Relaxed surfaces of MgAg12Zn6 (R-3)

Miller indices refer to the conventional cell with roughly a = 12.6 Å, c = 7.0 Å. A slab's termination, or an adsorbate's site, needn't be the most stable one. Unless it was free, the lattice is the bulk crystal's, which may come from another functional.

A (0001) slab (60 Ag, 5 Mg and 30 Zn atoms), relaxed in r2SCAN:
95
Lattice="12.4001 0 0 6.2 10.7388 0 0 0 23.8014" pbc="T T F"
Mg 6.2 3.58 7.109
Ag 1.686 0.018 7.203
Ag 11.542 1.451 7.203
Zn 13.737 3.049 7.245
Ag 13.357 5.804 7.199
Ag 10.748 7.008 7.199
Zn 8.172 8.056 7.245
Ag 13.096 8.666 7.199
Ag 5.373 9.27 7.203
Zn 15.291 10.373 7.245
Ag 6.554 0.735 7.277
Ag 3.815 1.819 7.328
Ag 8.918 2.394 7.328
Zn 11.103 4.172 7.336
Ag 3.56 4.695 7.277
Ag 8.486 5.308 7.277
Ag 5.868 6.526 7.328
Zn 15.636 7.53 7.336
Zn 10.462 9.776 7.336
Ag 13.165 1.481 9.513
Mg 12.4 7.159 9.515
Ag 7.1 9.335 9.513
Ag 16.935 10.661 9.513
Zn 3.244 0.317 9.648
Zn 8.108 0.927 9.57
Ag 5.452 2.097 9.578
Zn 10.503 2.651 9.648
Zn 2.949 3.253 9.57
Ag 7.857 3.673 9.578
Ag 12.795 4.306 9.611
Ag 5.29 4.968 9.578
Ag 10.101 5.389 9.637
Ag 15.083 6.054 9.637
Zn 7.543 6.558 9.57
Zn 4.853 7.77 9.648
Ag 9.731 8.244 9.611
Ag 14.674 8.928 9.611
Ag 12.016 10.035 9.637
Mg 0 0 11.901
Zn 4.88 0.586 11.926
Ag 9.741 1.111 11.865
Ag 2.292 1.747 11.865
Ag 7.123 2.204 11.871
Ag 12.033 2.859 11.936
Ag 4.547 3.468 11.871
Zn 9.453 3.933 11.926
Zn 14.333 4.519 11.875
Ag 6.93 5.066 11.871
Ag 11.67 5.672 11.93
Zn 4.268 6.22 11.926
Zn 9.147 6.806 11.875
Ag 14.053 7.271 11.93
Ag 6.567 7.88 11.865
Ag 11.477 8.535 11.93
Ag 16.308 8.991 11.936
Ag 8.859 9.627 11.936
Zn 13.72 10.153 11.875
Ag 6.584 0.704 14.164
Ag 3.926 1.811 14.191
Ag 8.869 2.495 14.191
Zn 13.747 2.968 14.153
Zn 11.057 4.18 14.231
Ag 3.517 4.685 14.164
Ag 8.499 5.35 14.164
Ag 13.31 5.771 14.223
Ag 5.805 6.433 14.191
Ag 10.743 7.066 14.223
Zn 15.651 7.485 14.231
Zn 8.097 8.088 14.153
Ag 13.148 8.641 14.223
Zn 10.492 9.812 14.231
Zn 15.356 10.421 14.153
Ag 1.665 0.078 14.289
Ag 11.5 1.403 14.289
Mg 6.2 3.58 14.286
Ag 5.435 9.257 14.289
Zn 8.139 0.963 16.465
Zn 2.964 3.209 16.465
Ag 12.732 4.213 16.473
Ag 10.114 5.431 16.524
Ag 15.04 6.043 16.524
Zn 7.497 6.567 16.465
Ag 9.682 8.345 16.473
Ag 14.786 8.92 16.473
Ag 12.047 10.003 16.524
Zn 3.309 0.366 16.557
Ag 13.227 1.469 16.599
Ag 5.505 2.073 16.602
Zn 10.429 2.682 16.557
Ag 7.853 3.731 16.602
Ag 5.243 4.935 16.602
Zn 4.863 7.69 16.557
Ag 7.059 9.288 16.599
Ag 16.914 10.721 16.599
Mg 12.4 7.159 16.692

A (32-51) slab (60 Ag, 5 Mg and 30 Zn atoms), relaxed in r2SCAN:
95
Lattice="7.5262 0 0 -1.6077 17.6849 0 0 0 23.8371" pbc="T T F"
Mg 3.284 12.375 7.056
Ag 0.973 1.267 7.218
Ag 3.805 2.187 7.227
Ag -0.428 5.806 7.224
Ag 4.803 7.696 7.227
Ag 2.647 9.516 7.183
Ag 1.126 14.29 7.171
Ag 1.615 17.101 7.207
Zn 6.428 3.128 7.313
Zn 1.688 3.979 7.314
Ag 4.317 4.96 7.343
Zn 2.186 6.731 7.272
Zn 0.03 8.604 7.267
Ag 5.432 10.429 7.301
Ag 0.538 11.428 7.319
Ag 5.982 13.435 7.308
Ag 3.89 15.323 7.259
Zn -1.063 16.216 7.289
Zn 5.885 0.385 7.368
Mg 2.705 0.928 9.547
Ag 6.391 7.429 9.535
Ag 2.69 13.927 9.504
Ag 0.506 15.773 9.535
Ag 0.553 2.807 9.575
Zn 5.924 4.693 9.602
Ag 1.125 5.587 9.606
Zn 3.739 6.555 9.646
Ag 1.624 8.364 9.576
Zn 4.274 9.307 9.562
Zn -0.461 10.2 9.587
Ag 2.211 11.168 9.616
Ag 4.938 12.052 9.564
Zn 0.039 12.985 9.567
Zn 5.392 14.871 9.605
Ag 5.42 1.93 9.707
Ag 3.304 3.77 9.714
Ag 3.241 16.705 9.666
Ag 5.887 17.646 9.692
Ag 5.938 9.038 11.791
Zn 3.783 10.905 11.842
Zn 1.602 12.781 11.849
Ag 4.235 13.695 11.85
Ag -0.071 4.284 11.886
Ag 5.325 6.137 11.907
Mg 0.541 7.133 11.919
Ag 3.282 8.13 11.93
Ag -1.02 11.822 11.883
Ag -0.564 14.582 11.857
Zn 2.119 15.525 11.872
Ag 4.373 0.572 11.987
Zn 7.005 1.486 11.988
Ag 2.101 2.444 11.954
Zn 4.824 3.362 11.995
Ag 2.67 5.229 12.046
Ag 1.152 9.983 11.951
Zn 4.88 16.426 11.965
Ag 0.037 17.369 11.98
Ag 5.304 10.496 14.123
Ag 3.187 12.337 14.13
Ag 1.113 14.305 14.145
Ag 6.397 3.098 14.221
Zn 1.542 4.066 14.25
Zn 4.869 7.711 14.191
Ag -0.043 8.68 14.231
Zn 2.684 9.574 14.235
Ag 3.759 15.246 14.171
Zn 1.608 17.08 14.232
Ag 5.917 0.339 14.333
Zn 1.043 1.281 14.27
Ag 3.67 2.214 14.273
Zn 4.333 4.959 14.275
Ag 6.983 5.902 14.261
Ag 2.216 6.837 14.302
Ag 0.528 11.459 14.262
Mg 5.903 13.338 14.29
Ag -1.032 16.178 14.302
Ag 2.626 0.831 16.529
Ag 0.543 2.838 16.518
Ag 3.176 3.837 16.536
Ag 4.29 9.307 16.494
Zn -0.606 10.287 16.523
Zn 2.179 11.138 16.524
Zn 2.722 13.881 16.469
Zn 0.536 15.735 16.549
Zn 1.051 5.663 16.57
Ag 3.805 6.57 16.61
Zn 6.422 7.536 16.565
Ag 1.509 8.461 16.613
Ag 4.803 12.079 16.61
Ag 0.108 12.999 16.619
Ag 5.384 14.85 16.63
Ag 3.11 16.628 16.578
Ag 5.96 4.75 16.654
Ag 5.874 17.662 16.666
Mg 5.324 1.891 16.781

A (21-31) slab (36 Ag, 3 Mg and 18 Zn atoms), relaxed in r2SCAN with the first 22 atoms held:
57
Lattice="7.5262 0 0 0.5406 11.713 0 0 0 24.773" pbc="T T F"
Ag 3.286 2.272 10.428
Zn 5.913 3.241 10.559
Ag 1.158 4.112 10.707
Zn 3.76 5.039 10.97
Ag 6.384 5.935 11.088
Ag 1.614 6.833 11.213
Zn 4.259 7.779 11.494
Zn 7.037 8.612 11.632
Ag 2.156 9.557 11.913
Ag 4.912 10.455 12.038
Zn 7.536 11.352 12.157
Ag 2.071 0.566 12.419
Zn 4.843 1.437 12.567
Ag 7.47 2.405 12.698
Ag 2.687 3.261 13.007
Ag 5.34 4.176 13.144
Mg 0.541 5.149 13.316
Ag 3.268 6.123 13.488
Ag 5.921 7.037 13.626
Ag 1.137 7.893 13.935
Zn 3.764 8.862 14.066
Ag 6.536 9.733 14.214
Ag 3.819 10.325 7.337
Ag 0.983 0.438 7.586
Ag 3.759 1.329 7.712
Zn 6.395 11.328 7.685
Zn 6.429 2.244 7.985
Zn 1.658 3.07 8.132
Ag 4.292 3.979 8.387
Ag 7.071 4.83 8.458
Zn 2.163 5.707 8.635
Ag 4.802 6.648 8.822
Zn 7.544 7.487 9.025
Ag 2.623 8.398 9.038
Ag 5.436 9.278 9.398
Ag 0.53 10.214 9.54
Mg 3.223 11.198 9.797
Ag 5.418 0.512 10.13
Ag 0.545 1.389 10.169
Zn 1.598 10.662 14.445
Ag 4.261 11.547 14.595
Ag 6.428 0.744 14.68
Zn 1.585 1.666 14.872
Zn 4.324 2.629 15.223
Ag 6.933 3.532 15.426
Ag 2.248 4.344 15.694
Zn 4.855 5.304 15.692
Ag 7.553 6.175 15.98
Zn 2.7 7.045 16.1
Ag 5.279 7.934 16.238
Ag 0.493 8.881 16.527
Ag 3.165 9.749 16.583
Mg 5.845 10.672 17.007
Ag 1.055 11.619 16.954
Ag 3.142 0.994 17.073
Ag 5.852 1.707 17.3
Zn 0.947 2.506 17.269

A (5-3-22) slab (72 Ag, 6 Mg and 36 Zn atoms), relaxed in r2SCAN:
114
Lattice="11.7254 0 0 -5.5157 13.1089 0 0 0 24.6143" pbc="T T F"
Mg -0.271 4.459 7.195
Ag 8.563 5.245 7.246
Ag 1.014 10.049 7.217
Ag 4.357 0.572 7.256
Ag 2.607 3.594 7.279
Ag 0.416 7.267 7.277
Ag 6.679 8.62 7.335
Ag 3.749 9.174 7.25
Ag -1.795 10.613 7.288
Ag 1.744 12.869 7.261
Zn 1.633 1.052 7.405
Ag 10.668 1.602 7.367
Zn 7.982 2.413 7.364
Zn 5.305 3.138 7.366
Zn 3.045 6.48 7.431
Zn -2.295 7.875 7.389
Ag -4.535 11.472 7.4
Ag 4.453 11.995 7.361
Zn 5.819 5.911 7.482
Ag 9.651 3.436 9.211
Zn -3.421 9.676 9.243
Zn 5.522 10.288 9.21
Mg -0.006 11.756 9.194
Ag -2.734 12.493 9.246
Zn 11.661 0.021 9.344
Zn 8.914 0.647 9.305
Ag 6.215 1.411 9.289
Ag 0.751 2.794 9.304
Ag 6.906 4.159 9.289
Ag 4.125 4.767 9.332
Ag -1.325 6.165 9.339
Ag 7.669 6.935 9.333
Ag 4.787 7.611 9.278
Zn 2.02 8.286 9.3
Ag -0.67 8.92 9.333
Ag 2.743 10.937 9.254
Zn 3.496 2.066 9.389
Ag 1.393 5.541 9.35
Ag 10.603 1.732 11.234
Ag -1.772 10.642 11.246
Ag -4.506 11.396 11.186
Ag 4.459 11.984 11.241
Ag 1.757 1.061 11.293
Zn 7.89 2.418 11.298
Zn 2.441 3.814 11.309
Zn -0.318 4.459 11.292
Ag 8.662 5.089 11.32
Mg 5.88 5.881 11.345
Ag 3.099 6.662 11.296
Zn 0.317 7.286 11.331
Zn -2.436 7.923 11.316
Ag 6.564 8.674 11.254
Zn 3.846 9.317 11.308
Ag 1.098 10.002 11.33
Ag 1.734 12.799 11.323
Ag 4.506 0.294 11.382
Ag 5.172 3.059 11.377
Ag 0.691 2.806 13.237
Ag 1.357 5.571 13.233
Ag 8.926 0.775 13.295
Zn 6.181 1.406 13.322
Zn 3.422 2.051 13.306
Zn 9.699 3.447 13.316
Ag 4.106 4.804 13.321
Ag -1.387 6.174 13.291
Ag -0.751 8.971 13.285
Zn -3.499 9.657 13.307
Zn 2.783 11.051 13.299
Zn 0.03 11.688 13.284
Ag -2.752 12.312 13.318
Mg 6.192 13.092 13.27
Ag 6.986 4.133 13.38
Ag 7.613 6.99 13.374
Ag 4.853 7.578 13.428
Ag 2.119 8.331 13.368
Ag 5.508 10.3 13.361
Zn 2.366 3.799 15.226
Ag 4.47 0.323 15.264
Ag 1.738 1.097 15.283
Ag 10.682 1.706 15.325
Ag 5.112 3.071 15.31
Ag -0.352 4.454 15.325
Zn 8.674 5.218 15.309
Zn 5.928 5.843 15.271
Ag 1.017 10.054 15.281
Zn -1.673 10.688 15.314
Ag -4.44 11.363 15.336
Ag 4.403 12.039 15.282
Ag 1.672 12.809 15.275
Ag 7.937 2.429 15.403
Ag 3.081 6.481 15.368
Mg 0.353 7.217 15.42
Ag -2.396 8.036 15.36
Zn 6.55 8.686 15.404
Zn 3.768 9.298 15.371
Zn -5.472 13.062 17.133
Zn 0.557 2.727 17.249
Ag 6.92 4.262 17.248
Zn 4.229 4.813 17.209
Ag 4.882 7.501 17.214
Zn 2.642 11.098 17.225
Zn -2.698 12.494 17.183
Ag 3.255 2.271 17.335
Zn 9.607 3.452 17.25
Ag 7.619 6.979 17.253
Ag 2.142 8.361 17.326
Ag 5.393 10.354 17.279
Ag -0.069 11.706 17.337
Ag 9.025 0.62 17.368
Mg 6.133 1.406 17.419
Ag 1.505 5.293 17.358
Ag -1.397 6.105 17.353
Ag -0.667 8.925 17.398
Ag -3.402 9.8 17.364
